Relaxed surfaces of Ca2SiO4 (P4/mmm)

Miller indices refer to the conventional cell with roughly a = 3.5 Å, c = 11.8 Å. A slab's termination, or an adsorbate's site, needn't be the most stable one. Unless it was free, the lattice is the bulk crystal's, which may come from another functional.

A (001) slab (4 Ca, 8 O and 2 Si atoms), relaxed in r2SCAN with the first 5 atoms held:
14
Lattice="3.5465 0 0 0 3.5465 0 0 0 24.5234" pbc="T T F"
O 0 0 11.121
Ca 1.773 1.773 11.121
Si 0 0 12.933
O 1.773 0 12.915
O 0 1.773 12.915
O 0 0 7.507
Ca 1.773 1.773 7.647
Si 0 0 9.293
O 1.773 0 9.328
O 0 1.773 9.328
Ca 1.773 1.773 14.627
O 0 0 14.737
Ca 0 0 16.98
O 1.773 1.773 16.95

A (110) slab (20 Ca, 40 O and 10 Si atoms), relaxed in r2SCAN:
70
Lattice="5.0155 0 0 0 11.7853 0 0 0 27.5588" pbc="T T F"
O 3.881 1.868 7.662
O 1.135 9.917 7.662
Ca 0 0 8.442
O 2.508 0 8.618
Ca 0.016 3.558 8.719
Ca 4.999 8.227 8.719
Si 2.72 1.807 8.827
O 2.422 3.571 8.817
O 2.594 8.214 8.817
Si 2.295 9.978 8.827
Ca 2.508 5.893 8.906
O 0 5.893 8.961
O 1.161 1.692 9.778
O 3.855 10.093 9.778
O 3.676 1.764 10.189
O 1.339 10.022 10.189
O 0.055 3.574 11.227
O 4.961 8.211 11.227
O 0 0 11.317
Ca 2.508 0 11.27
Si 0.019 1.782 11.253
Ca 2.507 3.511 11.286
Ca 0 5.893 11.286
O 2.508 5.893 11.288
Ca 2.509 8.275 11.286
Si 4.997 10.003 11.253
O 1.331 1.786 12.46
O 3.685 10 12.46
O 3.836 1.816 12.576
O 1.179 9.969 12.576
Ca 0 0 13.779
O 2.508 0 13.779
Si 2.568 1.811 13.779
Ca 0.035 3.494 13.779
O 2.504 3.612 13.779
O 0 5.893 13.779
Ca 2.508 5.893 13.779
O 2.512 8.174 13.779
Ca 4.981 8.291 13.779
Si 2.448 9.974 13.779
O 3.836 1.816 14.983
O 1.179 9.969 14.983
O 1.331 1.786 15.099
O 3.685 10 15.099
O 0 0 16.242
Ca 2.508 0 16.289
Si 0.019 1.782 16.305
Ca 2.507 3.511 16.272
O 0.055 3.574 16.332
Ca 0 5.893 16.273
O 2.508 5.893 16.271
O 4.961 8.211 16.332
Ca 2.509 8.275 16.272
Si 4.997 10.003 16.305
O 3.676 1.764 17.37
O 1.339 10.022 17.37
O 1.161 1.692 17.781
O 3.855 10.093 17.781
O 0 5.893 18.598
Si 2.72 1.807 18.732
O 2.422 3.571 18.742
Ca 2.508 5.893 18.652
O 2.594 8.214 18.742
Si 2.295 9.978 18.732
Ca 0.016 3.558 18.84
Ca 4.999 8.227 18.84
O 2.508 0 18.941
Ca 0 0 19.117
O 3.881 1.868 19.897
O 1.135 9.917 19.897

A (101) slab (32 Ca, 64 O and 16 Si atoms), relaxed in r2SCAN:
112
Lattice="7.093 0 0 0 12.3073 0 0 0 28.6043" pbc="T T F"
O 4.376 0.149 7.349
O 7.013 11.786 7.452
O 1.865 1.056 7.889
O 1.784 5.295 8.059
Si 0.269 0.846 8.167
Si 3.442 0.996 8.257
Ca 1.785 7.395 8.301
Ca 5.325 7.676 8.347
O 6.778 2.33 8.45
O 0.03 9.002 8.605
O 3.534 9.102 8.61
Ca 5.334 10.917 8.749
O 3.744 2.464 8.866
Ca 1.675 10.685 8.957
Ca 0.165 4.492 9.201
Ca 3.402 4.589 9.297
O 3.393 0.085 9.698
O 0.191 0.283 9.781
O 3.702 6.841 9.803
O 6.96 6.792 9.842
Ca 5.405 1.894 10.326
Si 0.004 8.583 10.331
Si 3.562 8.61 10.335
O 5.335 8.733 10.348
O 1.785 8.426 10.372
Ca 1.849 1.833 10.457
O 0.17 10.297 10.819
O 3.423 10.254 10.933
O 1.775 4.081 10.981
O 5.372 4.114 11.002
O 5.347 11.929 11.239
Si 3.564 11.948 11.415
Si 0.034 11.97 11.429
Ca 1.771 6.414 11.602
Ca 5.347 6.403 11.566
O 1.797 12.037 11.6
O 3.63 1.402 11.931
O 7.075 1.407 12.017
O 3.624 8.017 12.054
O 7.047 8.08 12.066
Ca 5.323 9.749 12.569
Ca 1.777 9.751 12.587
Ca 0.01 3.618 12.65
Ca 3.608 3.607 12.651
O 6.999 11.412 13.103
O 3.684 11.472 13.12
O 0.023 5.813 13.254
O 3.558 5.795 13.283
Ca 5.349 0.786 13.617
Ca 1.794 0.783 13.657
O 1.79 7.561 13.693
Si 0.023 7.528 13.78
Si 3.557 7.528 13.765
O 5.337 7.515 13.856
O 1.801 3.082 14.295
O 5.347 3.093 14.309
O 0.017 9.232 14.332
O 3.564 9.251 14.272
O 1.791 10.968 14.748
Si 0.01 10.955 14.839
Si 3.569 10.955 14.824
Ca 5.341 5.393 14.947
O 5.337 10.922 14.911
Ca 1.803 5.39 14.987
O 0.012 0.38 15.321
O 3.57 0.363 15.35
O 0.137 7.011 15.484
O 3.453 7.071 15.501
Ca 0.061 2.568 15.953
Ca 3.557 2.557 15.954
Ca 1.776 8.734 16.035
Ca 5.324 8.731 16.017
O 3.501 10.403 16.538
O 0.077 10.466 16.55
O 3.528 4.768 16.588
O 0.083 4.773 16.673
O 5.343 6.446 17.005
Ca 1.801 12.08 17.038
Ca 5.317 12.069 17.002
Si 0.017 6.535 17.189
Si 3.581 6.513 17.175
O 1.8 6.554 17.365
O 1.825 2.061 17.602
O 5.321 2.094 17.624
O 6.969 8.229 17.671
O 3.716 8.186 17.786
Ca 5.396 4.342 18.147
O 5.331 10.057 18.232
Ca 1.859 4.282 18.279
O 1.788 9.75 18.256
Si 0.016 9.873 18.269
Si 3.55 9.899 18.273
O 3.738 5.893 18.824
O 0.156 11.642 18.802
O 3.414 11.691 18.763
O 6.939 6.091 18.907
Ca 6.948 1.586 19.307
Ca 3.711 1.683 19.403
Ca 5.221 7.798 19.647
O 0.197 3.712 19.738
Ca 1.788 7.566 19.855
O 7.08 9.381 19.995
O 3.577 9.481 20
O 3.232 3.845 20.154
Si 6.989 5.18 20.347
Ca 1.779 10.807 20.257
Ca 5.331 11.088 20.303
Si 3.815 5.329 20.437
O 5.33 0.88 20.545
O 5.412 5.12 20.716
O 3.467 6.697 21.152
O 0.83 6.026 21.255

A (210) slab (28 Ca, 56 O and 14 Si atoms), relaxed in r2SCAN with the first 36 atoms held:
98
Lattice="7.9302 0 0 0 11.7853 0 0 0 26.1223" pbc="T T F"
O 4.758 0 11.475
O 0.793 1.794 11.475
Si 4.758 1.813 11.475
O 4.758 3.611 11.475
Ca 4.758 5.893 11.475
O 4.758 8.175 11.475
O 0.793 9.991 11.475
Si 4.758 9.973 11.475
Ca 7.137 0 12.268
O 3.172 1.794 12.268
Ca 7.137 3.509 12.268
O 7.137 5.893 12.268
Ca 7.137 8.276 12.268
O 3.172 9.991 12.268
O 1.586 0 13.061
Si 1.586 1.813 13.061
O 5.551 1.794 13.061
O 1.586 3.611 13.061
Ca 1.586 5.893 13.061
O 1.586 8.175 13.061
Si 1.586 9.973 13.061
O 5.551 9.991 13.061
Ca 3.965 0 13.854
O 0 1.794 13.854
Ca 3.965 3.509 13.854
O 3.965 5.893 13.854
Ca 3.965 8.276 13.854
O 0 9.991 13.854
O 6.344 0 14.647
O 2.379 1.794 14.647
Si 6.344 1.813 14.647
O 6.344 3.611 14.647
Ca 6.344 5.893 14.647
O 6.344 8.175 14.647
O 2.379 9.991 14.647
Si 6.344 9.973 14.647
O 2.247 1.847 7.152
O 3.488 10.963 7.446
Ca 1.021 0.066 7.596
O 4.988 2.053 7.589
Ca 0.964 3.675 7.618
Ca 0.77 8.097 7.663
O 1.001 5.937 7.871
Si 3.485 2.226 8.093
O 3.243 8.236 8.111
O 7.179 10.017 8.237
O 7.678 1.825 8.289
O 3.21 3.816 8.488
Ca 3.206 5.997 8.522
Si 3.147 9.818 8.467
Ca 5.517 0.069 8.71
O 1.611 10.016 9.005
Ca 5.678 3.687 9.057
Ca 5.635 8.24 9.2
O 5.54 5.962 9.254
O 3.503 1.564 9.64
O 0.035 8.19 9.846
O 4.049 10.014 9.813
O 0.153 0.052 9.871
O 0.098 3.578 9.92
Si 7.89 10 9.862
Si 7.812 1.805 9.953
Ca 0.025 5.901 10.019
O 6.19 1.788 10.445
O 6.349 10.021 10.621
O 2.414 5.94 10.695
Ca 2.412 3.562 10.841
Ca 2.341 8.239 10.916
Ca 2.382 11.759 10.915
O 4.756 1.849 15.316
O 0.844 5.894 15.284
O 4.756 9.936 15.327
Ca 0.954 3.537 15.464
Ca 0.949 8.252 15.466
Ca 0.858 11.782 15.565
O 3.178 0 16.14
O 7.184 1.778 16.219
O 3.211 3.621 16.173
Ca 3.322 5.893 16.192
O 3.208 8.164 16.175
O 7.182 10.009 16.223
Si 3.281 1.734 16.427
Si 3.282 10.05 16.428
O 5.564 5.892 16.817
O 1.598 1.733 17.119
Ca 5.47 3.413 17.055
Ca 5.47 8.372 17.053
O 1.598 10.053 17.12
O 7.918 3.773 17.607
Ca 7.651 5.893 17.645
O 7.916 8.015 17.61
Si 0.1 2.135 17.659
Si 0.1 9.652 17.663
O 4.188 1.772 17.801
O 4.185 10.012 17.805
Ca 5.535 0 18.452
O 7.219 1.496 18.825
O 7.222 10.293 18.83

A (110) slab (40 Ca, 80 O and 20 Si atoms), relaxed in r2SCAN with the first 36 atoms held:
140
Lattice="10.031 0 0 5.0155 11.7853 0 0 0 27.5588" pbc="T T F"
O 1.254 1.794 12.526
O 3.762 1.794 12.526
O 6.269 1.794 12.526
O 8.777 1.794 12.526
O 6.269 9.991 12.526
O 8.777 9.991 12.526
O 11.285 9.991 12.526
O 13.793 9.991 12.526
O 0 0 13.779
Ca 2.508 0 13.779
O 5.016 0 13.779
Ca 7.523 0 13.779
Si 5.016 1.813 13.779
Si 10.031 1.813 13.779
Ca 2.508 3.509 13.779
Ca 7.523 3.509 13.779
O 5.016 3.611 13.779
O 10.031 3.611 13.779
O 2.508 5.893 13.779
Ca 5.016 5.893 13.779
O 7.523 5.893 13.779
Ca 10.031 5.893 13.779
O 5.016 8.175 13.779
O 10.031 8.175 13.779
Ca 7.523 8.276 13.779
Ca 12.539 8.276 13.779
Si 5.016 9.973 13.779
Si 10.031 9.973 13.779
O 1.254 1.794 15.033
O 3.762 1.794 15.033
O 6.269 1.794 15.033
O 8.777 1.794 15.033
O 6.269 9.991 15.033
O 8.777 9.991 15.033
O 11.285 9.991 15.033
O 13.793 9.991 15.033
O 6.941 2.077 7.388
O 6.941 9.709 7.388
O 4.354 1.544 7.598
O 1.327 1.7 7.584
O 11.358 10.085 7.584
O 14.385 10.241 7.598
Ca 2.809 0.003 7.9
Ca 12.84 11.783 7.9
Si 5.638 2.139 8.321
Si 5.638 9.646 8.321
Ca 2.949 3.305 8.467
Ca 12.981 8.48 8.467
O 5.305 3.715 8.74
Ca 7.876 3.668 8.667
O 5.305 8.071 8.74
Ca 7.876 8.118 8.667
Si 10.406 2.084 8.79
O 10.193 3.718 8.83
O 10.193 8.067 8.83
Si 10.406 9.701 8.79
O 2.783 5.893 8.91
Ca 5.168 5.893 8.905
O 7.713 5.893 8.992
Ca 10.474 5.893 8.974
O 8.996 1.416 9.17
O 8.996 10.369 9.17
O 6.268 1.593 9.854
O 6.268 10.192 9.854
O 3.648 1.844 10.067
O 13.679 9.941 10.067
O 1.162 1.773 10.182
O 11.193 10.013 10.182
O 7.634 3.411 11.039
O 7.634 8.375 11.039
Ca 4.906 0.04 11.107
Ca 14.937 11.746 11.107
Ca 4.96 3.427 11.169
Ca 7.577 5.893 11.232
Ca 4.96 8.359 11.169
O 7.57 0.06 11.294
Si 7.404 1.719 11.292
Si 2.506 1.851 11.274
Ca 2.641 5.893 11.291
O 5.129 5.893 11.281
O 10.054 5.893 11.331
Si 12.537 9.934 11.274
Si 7.404 10.066 11.292
O 7.57 11.725 11.294
Ca 10.112 3.536 11.38
O 2.484 3.657 11.36
O 12.515 8.128 11.36
Ca 10.112 8.249 11.38
O 7.551 0.031 16.188
Ca 4.973 3.521 16.166
O 4.988 5.893 16.23
Ca 12.464 5.893 16.222
Ca 4.973 8.265 16.166
O 7.551 11.755 16.188
Ca 0.045 0.08 16.283
Si 2.501 1.76 16.285
Ca 10.039 3.406 16.325
O 2.552 3.607 16.304
Ca 7.527 5.893 16.271
O 9.988 5.893 16.252
O 12.583 8.179 16.304
Ca 10.039 8.379 16.325
Si 12.532 10.025 16.285
Ca 10.076 11.705 16.283
Si 7.565 1.741 16.352
O 7.516 3.525 16.397
O 7.516 8.26 16.397
Si 7.565 10.044 16.352
O 1.338 1.732 17.473
O 3.782 1.709 17.54
O 11.369 10.054 17.473
O 13.813 10.076 17.54
O 8.863 1.616 17.645
O 8.863 10.17 17.645
O 6.313 1.674 17.69
O 6.313 10.112 17.69
Si 4.96 1.977 18.611
Ca 4.776 5.893 18.592
O 7.254 5.893 18.554
Ca 10.028 5.893 18.591
O 12.393 5.893 18.573
Si 4.96 9.808 18.611
O 9.791 3.746 18.715
O 9.791 8.039 18.715
Ca 2.211 3.412 18.77
O 4.932 3.611 18.809
Ca 7.35 3.699 18.837
Ca 7.35 8.086 18.837
O 4.932 8.175 18.809
Ca 12.242 8.373 18.77
Si 9.584 2.142 19.175
Si 9.584 9.644 19.175
Ca 7.131 0.048 19.461
Ca 7.131 11.738 19.461
O 4.917 0.989 19.823
O 4.917 10.796 19.823
O 0.93 1.805 19.945
O 10.961 9.98 19.945
O 8.24 2.004 20.058
O 8.24 9.782 20.058
